Relaxed structures from a DFT study of N at the Σ11 (113)[1-10] symmetric tilt grain boundary in fcc Ir

They can include metastable forms and reference structures, such as a clean host or a free molecule. Learned potentials proposed many of the starting structures, and made any amorphous part.

A bicrystal and its third vector (Ir154N), relaxed in r2SCAN:
155
Lattice="9.5158 -4.5086 0 0 9.0173 0 0.0001 0 25.8086" pbc="T T T"
Ir 7.478 -2.273 0
Ir 0.68 2.234 0
Ir 3.399 2.235 0
Ir 6.12 2.236 0
Ir 8.836 2.236 0
Ir 2.041 6.745 0
Ir 4.756 6.744 0
Ir 2.04 0.208 1.291
Ir 4.759 0.207 1.29
Ir 7.479 0.207 1.29
Ir 0.681 4.716 1.291
Ir 3.398 4.716 1.29
Ir 6.118 4.715 1.29
Ir 8.837 4.716 1.291
Ir 6.12 -1.835 2.339
Ir 8.837 -1.834 2.342
Ir 2.039 2.675 2.342
Ir 4.757 2.674 2.339
Ir 7.478 2.674 2.341
Ir 0.681 7.182 2.342
Ir 3.399 7.182 2.341
Ir 0.68 0.625 3.556
Ir 3.398 0.625 3.555
Ir 6.117 0.623 3.554
Ir 8.837 0.624 3.558
Ir 2.04 5.133 3.558
Ir 4.76 5.131 3.554
Ir 7.478 5.134 3.555
Ir 4.757 -1.437 4.688
Ir 7.478 -1.435 4.696
Ir 0.681 3.075 4.699
Ir 3.398 3.074 4.696
Ir 6.12 3.072 4.688
Ir 8.838 3.075 4.695
Ir 2.039 7.583 4.695
Ir 8.838 -3.48 5.864
Ir 2.039 1.029 5.864
Ir 4.759 1.028 5.864
Ir 7.478 1.029 5.864
Ir 0.681 5.536 5.865
Ir 3.399 5.538 5.864
Ir 6.118 5.537 5.864
Ir 3.4 -1.02 7.014
Ir 6.111 -1.022 7.008
Ir 8.833 -1.023 7.025
Ir 2.044 3.485 7.025
Ir 4.765 3.487 7.008
Ir 7.477 3.489 7.014
Ir 0.681 7.996 7.019
Ir 7.473 -3.066 8.181
Ir 0.681 1.436 8.191
Ir 3.404 1.443 8.181
Ir 6.118 1.442 8.184
Ir 8.837 1.44 8.188
Ir 2.04 5.949 8.188
Ir 4.759 5.951 8.184
Ir 2.043 -0.621 9.326
Ir 4.759 -0.617 9.326
Ir 7.472 -0.618 9.324
Ir 0.681 3.873 9.318
Ir 3.405 3.891 9.324
Ir 6.118 3.892 9.326
Ir 8.834 3.887 9.326
Ir 6.126 -2.667 10.548
Ir 8.837 -2.674 10.543
Ir 2.04 1.835 10.543
Ir 4.75 1.842 10.548
Ir 7.455 1.863 10.53
Ir 0.68 6.338 10.52
Ir 3.422 6.371 10.53
Ir 0.68 -0.268 11.573
Ir 3.408 -0.201 11.603
Ir 6.112 -0.197 11.602
Ir 8.744 -0.155 11.577
Ir 4.764 4.311 11.602
Ir 7.469 4.307 11.603
Ir 2.134 4.354 11.577
Ir 7.466 -2.264 12.904
Ir 4.763 -2.225 12.904
Ir 0.68 1.9 12.903
Ir 3.411 2.244 12.904
Ir 6.114 2.284 12.904
Ir 8.824 2.301 12.904
N 0.681 3.851 12.905
Ir 2.052 6.809 12.904
Ir 0.681 -0.267 14.235
Ir 3.408 -0.201 14.205
Ir 6.112 -0.198 14.206
Ir 8.743 -0.154 14.231
Ir 4.765 4.311 14.206
Ir 7.469 4.307 14.205
Ir 2.134 4.355 14.231
Ir 6.126 -2.666 15.26
Ir 8.837 -2.673 15.265
Ir 2.04 1.835 15.265
Ir 4.751 1.842 15.26
Ir 7.455 1.863 15.278
Ir 0.681 6.338 15.288
Ir 3.422 6.372 15.278
Ir 2.043 -0.621 16.482
Ir 4.759 -0.616 16.482
Ir 7.472 -0.618 16.484
Ir 0.681 3.873 16.49
Ir 3.405 3.891 16.484
Ir 6.118 3.892 16.482
Ir 8.834 3.888 16.482
Ir 7.473 -3.065 17.627
Ir 0.681 1.437 17.617
Ir 3.404 1.443 17.627
Ir 6.118 1.442 17.624
Ir 8.837 1.441 17.62
Ir 2.04 5.949 17.62
Ir 4.759 5.951 17.624
Ir 3.4 -1.02 18.794
Ir 6.112 -1.022 18.8
Ir 8.833 -1.023 18.783
Ir 2.044 3.485 18.783
Ir 4.765 3.487 18.8
Ir 7.477 3.489 18.794
Ir 0.681 7.996 18.789
Ir 8.838 -3.48 19.944
Ir 2.039 1.029 19.944
Ir 4.759 1.028 19.944
Ir 7.478 1.029 19.944
Ir 0.681 5.536 19.943
Ir 3.399 5.538 19.944
Ir 6.118 5.537 19.944
Ir 4.757 -1.437 21.12
Ir 7.478 -1.435 21.112
Ir 0.681 3.075 21.109
Ir 3.398 3.074 21.112
Ir 6.12 3.072 21.12
Ir 8.838 3.075 21.113
Ir 2.039 7.583 21.113
Ir 8.837 0.624 22.25
Ir 2.04 5.133 22.25
Ir 0.68 0.625 22.252
Ir 3.398 0.625 22.253
Ir 6.117 0.623 22.254
Ir 4.76 5.131 22.254
Ir 7.478 5.134 22.253
Ir 6.12 -1.835 23.469
Ir 8.837 -1.834 23.466
Ir 2.039 2.675 23.466
Ir 4.757 2.674 23.469
Ir 7.478 2.674 23.467
Ir 0.68 7.182 23.466
Ir 3.399 7.183 23.467
Ir 2.04 0.208 24.517
Ir 4.759 0.207 24.518
Ir 7.479 0.207 24.518
Ir 0.68 4.716 24.517
Ir 3.398 4.716 24.518
Ir 6.118 4.716 24.518
Ir 8.837 4.716 24.517

A bicrystal and its third vector (Ir66N), relaxed in r2SCAN:
67
Lattice="4.0782 -4.5086 0.0001 4.0782 4.5086 -0.0001 0 -0.0008 25.8748" pbc="T T T"
Ir 4.759 -2.279 0
Ir 3.395 2.235 0
Ir 6.124 2.235 0
Ir 2.04 0.208 1.292
Ir 4.759 0.205 1.291
Ir 7.478 0.208 1.292
Ir 3.399 -1.834 2.344
Ir 6.119 -1.834 2.344
Ir 4.759 2.673 2.338
Ir 0.681 0.621 3.555
Ir 3.402 0.625 3.558
Ir 6.117 0.625 3.557
Ir 2.045 -1.432 4.693
Ir 4.759 -1.439 4.691
Ir 3.395 3.077 4.693
Ir 3.401 -3.478 5.867
Ir 2.039 1.03 5.867
Ir 4.759 1.026 5.867
Ir 3.398 -1.017 7.023
Ir 6.12 -1.017 7.023
Ir 4.759 3.485 7
Ir 4.759 -3.074 8.196
Ir 3.404 1.447 8.185
Ir 6.114 1.447 8.185
Ir 2.042 -0.618 9.325
Ir 4.759 -0.63 9.32
Ir 7.477 -0.618 9.325
Ir 3.414 -2.644 10.54
Ir 4.759 1.827 10.53
Ir 2.026 1.865 10.54
Ir 0.681 -0.268 11.586
Ir 3.316 -0.153 11.595
Ir 6.203 -0.153 11.595
Ir 4.759 -2.602 12.938
Ir 2.041 -2.236 12.938
N 4.759 -0.651 12.937
Ir 3.398 2.273 12.938
Ir 0.681 -0.27 14.29
Ir 3.316 -0.155 14.281
Ir 6.202 -0.155 14.281
Ir 3.414 -2.646 15.337
Ir 4.759 1.824 15.346
Ir 2.026 1.863 15.336
Ir 2.042 -0.619 16.55
Ir 4.759 -0.632 16.555
Ir 7.477 -0.619 16.55
Ir 4.759 -3.076 17.68
Ir 3.404 1.445 17.69
Ir 6.114 1.445 17.69
Ir 3.398 -1.019 18.853
Ir 6.12 -1.019 18.853
Ir 4.759 3.483 18.876
Ir 3.401 -3.48 20.008
Ir 2.039 1.029 20.008
Ir 4.759 1.024 20.009
Ir 2.045 -1.433 21.182
Ir 4.759 -1.441 21.185
Ir 3.395 3.075 21.182
Ir 0.681 0.619 22.321
Ir 3.401 0.624 22.318
Ir 6.117 0.624 22.318
Ir 3.399 -1.835 23.531
Ir 6.119 -1.835 23.531
Ir 4.759 2.671 23.537
Ir 2.04 0.207 24.583
Ir 4.759 0.204 24.584
Ir 7.478 0.207 24.583

A bicrystal and its third vector (Ir22N), relaxed in r2SCAN:
23
Lattice="2.7188 0 0 1.3594 4.5086 0.0006 0 0.0032 26.1741" pbc="T T T"
Ir 0.68 2.239 0
Ir 2.04 0.213 1.29
Ir 2.04 2.678 2.347
Ir 0.68 0.631 3.556
Ir 3.399 3.08 4.688
Ir 2.04 1.031 5.872
Ir 2.04 3.494 7.005
Ir 0.68 1.45 8.191
Ir 3.399 3.878 9.313
Ir 2.039 1.872 10.546
Ir 2.039 4.341 11.572
Ir 0.68 1.94 13.086
N 3.399 3.839 13.089
Ir 2.039 4.347 14.604
Ir 2.039 1.879 15.628
Ir 3.399 3.883 16.862
Ir 0.68 1.456 17.984
Ir 2.039 3.5 19.17
Ir 2.04 1.037 20.303
Ir 3.399 3.086 21.487
Ir 0.68 0.636 22.618
Ir 2.04 2.684 23.828
Ir 2.04 0.219 24.885
